Relaxed structures: P63/mmc Hf(0001) on Pm-3m BaSnO3(110)

11 cells of Hf(0001) on 4 of BaSnO3(110), with [5-4-10] along [001]; the film is strained by +3.1% and −3.3% in the plane and −0.3% along its normal. The learned potential PET-MAD placed the film on the substrate, for up to three pairs of terminations. DFT then relaxed up to 6 Å on each side of the interface, with the rest of the substrate held and the rest of the film rigid, and the same atoms of each slab alone.

The interface (Ba28Hf55O84Sn28), relaxed in r2SCAN+rVV10:
195
Lattice="8.2465 0 0 0 11.6624 0 0 0 46.08" pbc="T T F"
O 2.063 4.471 7.093
O 6.186 4.471 7.093
O 2.063 10.302 7.093
O 6.186 10.302 7.093
Ba 0.001 5.684 8.101
Ba 4.124 5.684 8.101
Ba 0.001 11.515 8.101
Ba 4.124 11.515 8.101
O 0.001 2.621 8.245
O 4.124 2.621 8.245
O 0.001 8.452 8.245
O 4.124 8.452 8.245
Sn 2.063 2.974 8.342
Sn 6.186 2.974 8.342
Sn 2.063 8.805 8.342
Sn 6.186 8.805 8.342
O 2.062 1.304 9.54
O 6.185 1.304 9.54
O 2.062 7.136 9.54
O 6.185 7.136 9.54
O 2.058 4.23 9.913
O 6.181 4.23 9.913
O 2.058 10.061 9.913
O 6.181 10.061 9.913
O -0.001 0.017 11.172
O 4.123 0.017 11.172
Ba 4.121 2.889 11.223
Ba 8.244 2.889 11.223
O -0.001 5.848 11.172
Sn 2.061 5.826 11.176
O 4.123 5.848 11.172
Sn 6.184 5.826 11.176
Ba 4.121 8.72 11.223
Ba 8.244 8.72 11.223
Sn 2.061 11.657 11.176
Sn 6.184 11.657 11.176
O 2.062 1.458 12.645
O 6.185 1.458 12.645
O 2.062 4.373 12.645
O 6.185 4.373 12.645
O 2.062 7.289 12.645
O 6.185 7.289 12.645
O 2.062 10.205 12.645
O 6.185 10.205 12.645
Ba 0 0 14.103
Ba 4.123 0 14.103
O 0 2.916 14.103
Sn 2.062 2.916 14.103
O 4.123 2.916 14.103
Sn 6.185 2.916 14.103
Ba 0 5.831 14.103
Ba 4.123 5.831 14.103
O 0 8.747 14.103
Sn 2.062 8.747 14.103
O 4.123 8.747 14.103
Sn 6.185 8.747 14.103
O 2.062 1.458 15.56
O 6.185 1.458 15.56
O 2.062 4.373 15.56
O 6.185 4.373 15.56
O 2.062 7.289 15.56
O 6.185 7.289 15.56
O 2.062 10.205 15.56
O 6.185 10.205 15.56
O 0 0 17.018
Sn 2.062 0 17.018
O 4.123 0 17.018
Sn 6.185 0 17.018
Ba 0 2.916 17.018
Ba 4.123 2.916 17.018
O 0 5.831 17.018
Sn 2.062 5.831 17.018
O 4.123 5.831 17.018
Sn 6.185 5.831 17.018
Ba 0 8.747 17.018
Ba 4.123 8.747 17.018
O 2.062 1.458 18.476
O 6.185 1.458 18.476
O 2.062 4.373 18.476
O 6.185 4.373 18.476
O 2.062 7.289 18.476
O 6.185 7.289 18.476
O 2.062 10.205 18.476
O 6.185 10.205 18.476
Ba 0 0 19.934
Ba 4.123 0 19.934
O 0 2.916 19.934
Sn 2.062 2.916 19.934
O 4.123 2.916 19.934
Sn 6.185 2.916 19.934
Ba 0 5.831 19.934
Ba 4.123 5.831 19.934
O 0 8.747 19.934
Sn 2.062 8.747 19.934
O 4.123 8.747 19.934
Sn 6.185 8.747 19.934
O 2.062 1.458 21.392
O 6.185 1.458 21.392
O 2.062 4.373 21.392
O 6.185 4.373 21.392
O 2.062 7.289 21.392
O 6.185 7.289 21.392
O 2.062 10.205 21.392
O 6.185 10.205 21.392
Sn 2.087 0.004 22.816
O 4.093 5.791 22.84
Sn 6.174 5.841 22.849
Ba 0.008 8.727 22.788
Ba 4.116 8.732 22.788
O 4.12 11.651 22.793
Sn 6.189 11.651 22.813
Ba 4.216 2.925 22.879
Ba 8.129 2.919 22.875
Sn 2.066 5.813 22.877
O 0.028 5.898 22.922
O 0.037 11.604 22.856
O 6.21 1.363 24.26
O 6.18 4.455 24.27
O 2.177 10.221 24.347
O 6.107 10.202 24.334
O 2.126 1.42 24.362
O 2.254 7.216 24.44
O 6.034 7.278 24.408
O 2.027 4.364 24.498
O 8.242 8.671 25.493
Ba 8.238 11.592 25.541
Ba 4.238 0.18 25.564
Ba 4.27 5.615 25.704
Ba 8.103 5.696 25.742
Sn 2.005 8.742 25.814
Sn 6.232 8.776 25.834
Sn 1.884 2.827 25.915
O 3.884 2.972 26.498
Sn 6.46 2.55 26.784
O 6.416 6.024 28.028
O 1.076 6.798 28.026
O 4.708 11.182 28.031
O 1.32 0.141 28.061
O 0.36 4.035 28.063
O 4.165 7.861 28.06
Hf 3.93 3.075 28.612
Hf 0.863 2.072 28.788
Hf 2.326 8.185 28.948
Hf 5.312 9.388 28.873
Hf 6.025 0.852 29.076
Hf 6.841 4.219 29.092
Hf 1.653 5.123 29.203
Hf 7.623 7.298 29.154
Hf 0.117 10.486 29.194
Hf 3.065 11.544 29.163
Hf 4.636 6.247 29.251
Hf 7.31 2.302 31.549
Hf 2.003 3.235 31.54
Hf 3.497 9.689 31.532
Hf 6.438 10.762 31.545
Hf 4.283 1.282 31.581
Hf 4.959 4.334 31.563
Hf 7.963 5.479 31.579
Hf 2.759 6.599 31.623
Hf 5.787 7.673 31.587
Hf 0.551 8.681 31.595
Hf 1.208 0.191 31.689
Hf 6.101 0.917 34.084
Hf 0.853 1.977 34.084
Hf 3.852 3.037 34.084
Hf 6.85 4.097 34.084
Hf 1.603 5.157 34.084
Hf 4.601 6.218 34.084
Hf 7.6 7.278 34.084
Hf 2.352 8.338 34.084
Hf 5.351 9.398 34.084
Hf 0.103 10.459 34.084
Hf 3.102 11.519 34.084
Hf 1.262 0.156 36.64
Hf 4.26 1.216 36.64
Hf 7.259 2.277 36.64
Hf 2.011 3.337 36.64
Hf 5.01 4.397 36.64
Hf 8.009 5.457 36.64
Hf 2.761 6.518 36.64
Hf 5.76 7.578 36.64
Hf 0.512 8.638 36.64
Hf 3.511 9.698 36.64
Hf 6.509 10.759 36.64
Hf 6.076 0.885 39.053
Hf 0.828 1.945 39.053
Hf 3.827 3.005 39.053
Hf 6.826 4.065 39.053
Hf 1.578 5.125 39.053
Hf 4.577 6.186 39.053
Hf 7.576 7.246 39.053
Hf 2.328 8.306 39.053
Hf 5.327 9.366 39.053
Hf 0.079 10.427 39.053
Hf 3.078 11.487 39.053

The strained slab of P63/mmc Hf(0001) alone (Hf55), relaxed in r2SCAN+rVV10:
55
Lattice="8.2465 0 0 0 11.6624 0 0 0 23.04" pbc="T T F"
Hf 6.154 0.827 6.6
Hf 0.907 1.888 6.602
Hf 3.906 2.948 6.601
Hf 6.904 4.008 6.6
Hf 1.657 5.069 6.601
Hf 4.656 6.129 6.602
Hf 7.654 7.189 6.6
Hf 2.406 8.249 6.601
Hf 5.406 9.311 6.601
Hf 0.157 10.368 6.601
Hf 3.156 11.43 6.601
Hf 1.326 0.076 8.967
Hf 4.324 1.137 8.968
Hf 7.323 2.197 8.968
Hf 2.075 3.257 8.968
Hf 5.074 4.317 8.968
Hf 8.072 5.378 8.967
Hf 2.825 6.438 8.968
Hf 5.824 7.499 8.967
Hf 0.576 8.557 8.968
Hf 3.575 9.619 8.968
Hf 6.574 10.68 8.969
Hf 6.182 0.828 11.521
Hf 0.934 1.888 11.521
Hf 3.933 2.948 11.521
Hf 6.932 4.009 11.521
Hf 1.684 5.069 11.521
Hf 4.683 6.129 11.521
Hf 7.682 7.189 11.521
Hf 2.434 8.249 11.521
Hf 5.433 9.31 11.521
Hf 0.185 10.37 11.521
Hf 3.183 11.43 11.521
Hf 1.343 0.068 14.076
Hf 4.342 1.128 14.076
Hf 7.341 2.188 14.076
Hf 2.093 3.248 14.076
Hf 5.091 4.309 14.076
Hf 8.09 5.369 14.076
Hf 2.842 6.429 14.076
Hf 5.841 7.489 14.076
Hf 0.593 8.549 14.076
Hf 3.592 9.61 14.076
Hf 6.591 10.67 14.076
Hf 6.158 0.796 16.49
Hf 0.91 1.856 16.49
Hf 3.909 2.916 16.49
Hf 6.907 3.977 16.49
Hf 1.66 5.037 16.49
Hf 4.659 6.097 16.49
Hf 7.657 7.157 16.49
Hf 2.409 8.217 16.49
Hf 5.408 9.278 16.49
Hf 0.16 10.338 16.49
Hf 3.159 11.398 16.49
